Relaxed surfaces of SrIr2O6 (P-31m)

Miller indices refer to the conventional cell with roughly a = 5.3 Å, c = 5.2 Å. A slab's termination, or an adsorbate's site, needn't be the most stable one. Unless it was free, the lattice is the bulk crystal's, which may come from another functional.

A (0001) slab (8 Ir, 24 O and 4 Sr atoms), relaxed in r2SCAN:
36
Lattice="5.1653 0 0 0 9.2258 0 0 0 26.0075" pbc="T T F"
Sr 2.521 4.614 8.207
O 4.669 4.613 9.077
O 1.618 2.784 9.223
O 1.616 6.443 9.223
O 1.985 0.001 9.405
O 4.233 1.671 9.371
O 4.231 7.554 9.37
Ir 0.028 3.077 10.307
Ir 0.027 6.149 10.307
Ir 2.608 1.499 10.383
Ir 2.607 7.727 10.383
O 3.53 3.007 11.306
O 0.732 4.613 11.277
O 3.53 6.218 11.305
O 0.988 1.77 11.448
O 0.987 7.457 11.447
O 3.242 0 11.527
Sr 0.144 0 12.967
Sr 2.55 4.613 13.041
O 4.618 4.613 14.481
O 1.706 2.843 14.56
O 1.707 6.382 14.56
O 1.962 0 14.731
O 4.329 1.606 14.702
O 4.33 7.62 14.702
Ir 0.086 3.113 15.624
Ir 0.087 6.111 15.624
Ir 2.666 1.536 15.701
Ir 2.667 7.69 15.701
O 3.626 2.942 16.637
O 0.709 4.612 16.602
O 3.629 6.284 16.637
O 1.076 1.829 16.785
O 1.078 7.396 16.784
O 3.19 0 16.93
Sr 0.173 9.225 17.801

A (0001) slab (8 Ir, 24 O and 4 Sr atoms, net moment 1.5 μB), relaxed in r2SCAN with the first 12 atoms held:
36
Lattice="5.1653 0 0 0 9.2258 0 0 0 24.4262" pbc="T T F"
Ir 2.61 1.512 10.352
Ir 0.028 3.1 10.352
Ir 0.028 6.125 10.352
Ir 2.61 7.713 10.352
O 3.258 0 11.422
O 0.989 1.696 11.388
O 3.571 2.917 11.388
O 0.675 4.613 11.422
O 3.571 6.309 11.388
O 0.989 7.53 11.388
Sr 0.056 0 13.004
Sr 2.638 4.613 13.004
Sr 2.587 4.638 8.344
Sr 0.005 9.201 8.344
O 2.14 0 9.15
O 4.183 1.83 9.181
O 1.6 2.783 9.181
O 4.723 4.612 9.15
O 1.58 6.484 9.178
O 4.162 7.355 9.178
O 4.268 1.776 14.51
O 1.686 2.837 14.51
O 4.684 4.615 14.486
O 1.69 6.386 14.516
O 4.272 7.453 14.516
O 2.101 9.224 14.486
Ir 2.666 1.516 15.6
Ir 0.084 3.096 15.6
Ir 0.087 6.129 15.604
Ir 2.67 7.71 15.604
O 3.233 0.001 16.598
O 1.069 1.792 16.579
O 3.652 2.821 16.579
O 0.651 4.612 16.598
O 3.656 6.405 16.583
O 1.073 7.434 16.583

A (10-11) slab (16 Ir, 48 O and 8 Sr atoms), relaxed in r2SCAN:
72
Lattice="7.3647 0 0 3.7809 9.9475 0 0 0 27.9924" pbc="T T F"
O 3.601 1.996 7.813
O 5.699 3.984 7.766
O 9.173 6.969 7.813
O 3.906 8.958 7.766
Ir 5.29 2.188 8.386
Ir 3.497 7.161 8.386
O 7.223 1.832 8.5
O 5.431 6.806 8.5
Sr 1.73 3.511 8.846
Sr 7.303 8.484 8.846
O 5.321 0.286 9.075
O 3.53 5.26 9.074
Ir 7.228 0.045 9.361
Ir 5.437 5.019 9.361
O 1.771 0.074 9.813
O 7.344 5.048 9.812
O 5.24 3.16 10.014
O 3.447 8.134 10.014
O 2.05 2.701 11.109
O 7.622 7.674 11.109
O 7.204 0.895 11.157
O 5.412 5.868 11.157
Ir 1.71 0.826 11.652
Ir 7.283 5.799 11.652
O 3.579 0.484 12.035
O 9.151 5.458 12.035
Sr 5.418 2.182 12.363
O 7.195 3.974 12.439
Sr 3.626 7.156 12.363
O 5.403 8.948 12.439
Ir 1.705 3.631 12.813
Ir 7.278 8.604 12.813
O 1.369 1.769 13.343
O 3.574 3.612 13.325
O 6.941 6.743 13.343
O 9.147 8.586 13.324
O 5.602 1.223 14.649
O 3.809 6.197 14.649
O 8.969 4.354 14.668
O 7.177 9.328 14.668
Ir 3.473 4.335 15.179
Ir 9.046 9.309 15.179
Sr 1.552 0.81 15.629
O 5.348 3.991 15.553
Sr 7.125 5.784 15.63
O 3.556 8.965 15.553
O 3.392 2.508 15.957
O 8.964 7.482 15.957
Ir 5.261 2.167 16.34
Ir 3.469 7.14 16.34
O 7.131 2.098 16.835
O 5.339 7.071 16.835
O 4.921 0.292 16.883
O 3.128 5.265 16.883
O 7.303 4.806 17.978
O 5.512 9.78 17.978
O 5.199 2.918 18.18
O 3.407 7.892 18.18
Ir 7.106 2.947 18.631
Ir 5.315 7.92 18.631
O 1.649 2.706 18.918
O 7.222 7.68 18.918
Sr 3.449 4.455 19.147
Sr 9.021 9.429 19.146
O 7.112 1.16 19.493
O 5.32 6.134 19.493
Ir 1.681 0.805 19.606
Ir 7.253 5.778 19.606
O 3.37 0.997 20.179
O 6.844 3.982 20.226
O 8.943 5.97 20.18
O 5.053 8.956 20.226

A (10-12) slab (12 Ir, 36 O and 6 Sr atoms, net moment 0.1 μB), relaxed in r2SCAN with the first 21 atoms held:
54
Lattice="5.1653 0 0 -0.0557 10.6416 0 0 0 29.2998" pbc="T T F"
O 1.705 2.02 12.298
Sr 0.056 5.355 12.351
O 3.571 8.69 12.404
O 4.288 3.079 12.907
Ir 0.084 1.345 13.105
O 0.675 10.142 13.279
O 2.019 4.567 13.722
Ir 2.666 2.722 13.896
O 3.627 0.988 14.094
O 4.288 6.019 14.597
Sr 2.638 9.354 14.65
O 1.044 2.047 14.703
O 1.705 7.078 15.206
Ir 2.666 5.344 15.404
O 3.313 3.5 15.578
O 4.602 8.566 16.021
Ir 0.084 6.721 16.195
O 1.044 4.987 16.393
Sr 0.111 2.712 16.949
O 1.705 10.019 16.896
O 3.627 6.046 17.002
O 1.608 4.399 7.836
O 4.205 5.124 8.087
Sr -0.034 7.205 8.665
Ir 0.179 3.65 8.791
O 0.25 1.897 8.908
O 2.319 7.232 8.9
Ir 2.682 5.232 9.257
O 3.503 3.577 9.797
O 4.202 8.957 9.927
O 0.788 5.14 9.993
Sr 2.684 1.311 10.13
O 1.646 9.731 10.581
Ir 2.652 8.023 10.726
O 3.434 6.224 10.789
O 4.592 0.573 11.447
O 0.959 7.632 11.627
Ir 0.023 9.385 11.58
O 4.268 0.381 17.392
Ir 0.034 9.353 17.707
O 0.702 7.479 17.877
O 1.991 1.907 18.312
Ir 2.692 0.066 18.488
O 3.61 9.031 18.782
O 4.24 3.379 19.094
Sr 2.687 6.722 19.175
O 1.021 9.943 19.204
O 1.718 4.459 19.573
Ir 2.565 2.752 19.982
O 3.198 0.929 20.089
O 4.849 5.961 20.532
Ir 5.12 4.199 20.551
O 0.956 2.624 20.967
O 3.571 3.492 21.433

A (10-12) slab (12 Ir, 36 O and 6 Sr atoms, net moment 0.8 μB), relaxed in r2SCAN with the first 21 atoms held:
54
Lattice="5.1653 0 0 -0.0557 10.6416 0 0 0 29.2998" pbc="T T F"
O 1.705 2.02 12.298
Sr 0.056 5.355 12.351
O 3.571 8.69 12.404
O 4.288 3.079 12.907
Ir 0.084 1.345 13.105
O 0.675 10.142 13.279
O 2.019 4.567 13.722
Ir 2.666 2.722 13.896
O 3.627 0.988 14.094
O 4.288 6.019 14.597
Sr 2.638 9.354 14.65
O 1.044 2.047 14.703
O 1.705 7.078 15.206
Ir 2.666 5.344 15.404
O 3.313 3.5 15.578
O 4.602 8.566 16.021
Ir 0.084 6.721 16.195
O 1.044 4.987 16.393
Sr 0.111 2.712 16.949
O 1.705 10.019 16.896
O 3.627 6.046 17.002
O 1.657 4.333 7.879
O 4.246 5.144 8.113
Sr -0.005 7.225 8.719
Ir 0.192 3.638 8.817
O 0.257 1.883 8.933
O 2.347 7.254 8.879
Ir 2.715 5.248 9.252
O 3.526 3.576 9.807
O 4.19 8.987 9.93
O 0.829 5.134 9.997
Sr 2.688 1.322 10.127
O 1.644 9.739 10.56
Ir 2.653 8.044 10.714
O 3.462 6.248 10.768
O 4.589 0.575 11.452
O 0.948 7.626 11.592
Ir 0.022 9.392 11.578
O 4.27 0.38 17.393
Ir 0.038 9.353 17.707
O 0.701 7.48 17.877
O 2.001 1.91 18.301
Ir 2.693 0.074 18.489
O 3.611 9.035 18.777
O 4.244 3.392 19.089
Sr 2.69 6.727 19.179
O 1.024 9.951 19.204
O 1.717 4.466 19.561
Ir 2.569 2.766 19.976
O 3.192 0.937 20.089
Ir 5.121 4.209 20.549
O 4.859 5.972 20.536
O 0.961 2.645 20.973
O 3.576 3.499 21.432

A (10-13) slab (28 Ir, 84 O and 14 Sr atoms), relaxed in r2SCAN with the first 54 atoms held:
126
Lattice="10.5733 0 0 -3.0304 14.4789 0 0 0 28.1598" pbc="T T F"
O -2.034 14.256 11.751
O 3.253 14.256 11.751
O 1.472 8.212 11.904
O 6.759 8.212 11.904
O 0.665 13.197 12.205
O 5.951 13.197 12.205
Ir 2.425 9.825 12.382
Ir 7.711 9.825 12.382
O -0.855 6.67 12.511
O 4.432 6.67 12.511
Sr -0.027 1.898 12.653
Sr 5.259 1.898 12.653
O -2.23 11.604 12.795
O 3.057 11.604 12.795
Ir -0.223 8.45 12.924
Ir 5.064 8.45 12.924
O 1.537 5.077 13.101
O 6.824 5.077 13.101
O 0.729 10.062 13.402
O 6.016 10.062 13.402
O 4.236 4.018 13.555
O 9.522 4.018 13.555
O -1.859 9.004 13.856
O 3.428 9.004 13.856
Ir -0.099 5.631 14.033
Ir 5.188 5.631 14.033
O 1.908 2.476 14.162
O 7.195 2.476 14.162
Sr -0.294 12.183 14.304
Sr 4.992 12.183 14.304
O 0.534 7.41 14.446
O 5.82 7.41 14.446
Ir 2.541 4.256 14.575
Ir 7.827 4.256 14.575
O 4.3 0.883 14.752
O 9.587 0.883 14.752
O 3.493 5.869 15.053
O 8.779 5.869 15.053
O -1.318 14.303 15.206
O 3.969 14.303 15.206
O 0.905 4.81 15.507
O 6.191 4.81 15.507
Ir 2.664 1.437 15.684
Ir 7.951 1.437 15.684
O 1.641 12.762 15.813
O 6.928 12.762 15.813
Sr 2.469 7.989 15.955
Sr 7.756 7.989 15.955
O 3.297 3.216 16.097
O 8.584 3.216 16.097
Ir 0.017 0.062 16.226
Ir 5.304 0.062 16.226
O -1.253 11.168 16.403
O 4.033 11.168 16.403
O 4.338 2.788 8.44
O 9.625 2.788 8.44
O 1.691 3.582 8.377
O 6.977 3.583 8.377
Sr -0.015 0.675 8.904
Sr 5.272 0.675 8.904
O 2.342 0.633 8.965
O 7.628 0.633 8.965
Ir 0.118 4.084 9.428
Ir 5.404 4.084 9.428
Ir 2.742 2.55 9.583
Ir 8.029 2.55 9.583
O 0.393 5.835 9.594
O 5.679 5.836 9.594
O 1.231 13.202 9.737
O 6.518 13.202 9.737
Sr -0.25 10.547 9.779
Sr 5.036 10.546 9.779
O -1.375 12.504 10.112
O 3.912 12.504 10.112
O 0.873 2.563 10.423
O 6.16 2.563 10.423
O 3.628 4.102 10.419
O 8.914 4.102 10.418
Ir -0.303 14.054 10.681
Ir 4.984 14.054 10.681
O 1.8 10.767 10.756
O 7.086 10.767 10.756
O 3.58 1.33 10.947
O 8.866 1.33 10.947
Sr 2.496 6.118 11.141
Sr 7.783 6.118 11.142
Ir 2.313 12.626 11.284
Ir 7.599 12.626 11.284
O -1.238 9.211 11.392
O 4.049 9.211 11.392
O 0.977 1.689 16.684
O 6.263 1.689 16.684
O 1.377 10.117 16.806
O 6.664 10.117 16.806
O 3.715 0.688 17.108
O 9.001 0.688 17.108
Ir 2.369 11.73 17.357
Ir 7.656 11.73 17.357
Sr -0.05 3.781 17.545
Sr 5.237 3.781 17.545
O -0.97 8.577 17.456
O 4.317 8.577 17.456
O -2.3 13.515 17.698
O 2.986 13.515 17.698
O 1.397 6.982 17.943
O 6.684 6.982 17.943
Ir -0.272 10.339 17.888
Ir 5.015 10.339 17.888
O -1.171 5.885 18.243
O 4.116 5.886 18.243
O 0.753 11.862 18.361
O 6.04 11.862 18.362
O -1.884 10.93 18.723
O 3.403 10.93 18.723
Ir -0.275 7.446 18.951
Ir 5.012 7.447 18.951
O 2.122 4.307 19.073
O 7.408 4.307 19.073
Ir 2.344 6.06 19.264
Ir 7.63 6.06 19.264
O 0.328 9.231 19.331
O 5.615 9.231 19.331
O 3.392 7.375 20.037
O 8.678 7.375 20.037
O 0.779 6.561 20.274
O 6.065 6.561 20.274
